Relaxed crystal structures

CsK2Ho(PO4)2 (P-3m1), relaxed in r2SCAN+rVV10:
{"group": "P-3m1", "cell": {"a": 5.641, "c": 7.815}, "sites": [["Cs", "1a", 0, 0, 0], ["K", "2d", "1/3", "2/3", 0.2636], ["Ho", "1b", 0, 0, 0.5], ["P", "2d", "1/3", "2/3", 0.7349], ["O", "2d", "1/3", "2/3", 0.9279], ["O", "6i", 0.1851, 0.8149, 0.6637]]}

Cs3ScV2O8 (P-3m1), relaxed in r2SCAN+rVV10:
{"group": "P-3m1", "cell": {"a": 5.893, "c": 8.252}, "sites": [["Cs", "1a", 0, 0, 0], ["Cs", "2d", "1/3", "2/3", 0.2598], ["Sc", "1b", 0, 0, 0.5], ["V", "2d", "1/3", "2/3", 0.7078], ["O", "2d", "1/3", "2/3", 0.9094], ["O", "6i", 0.1718, 0.8282, 0.6438]]}
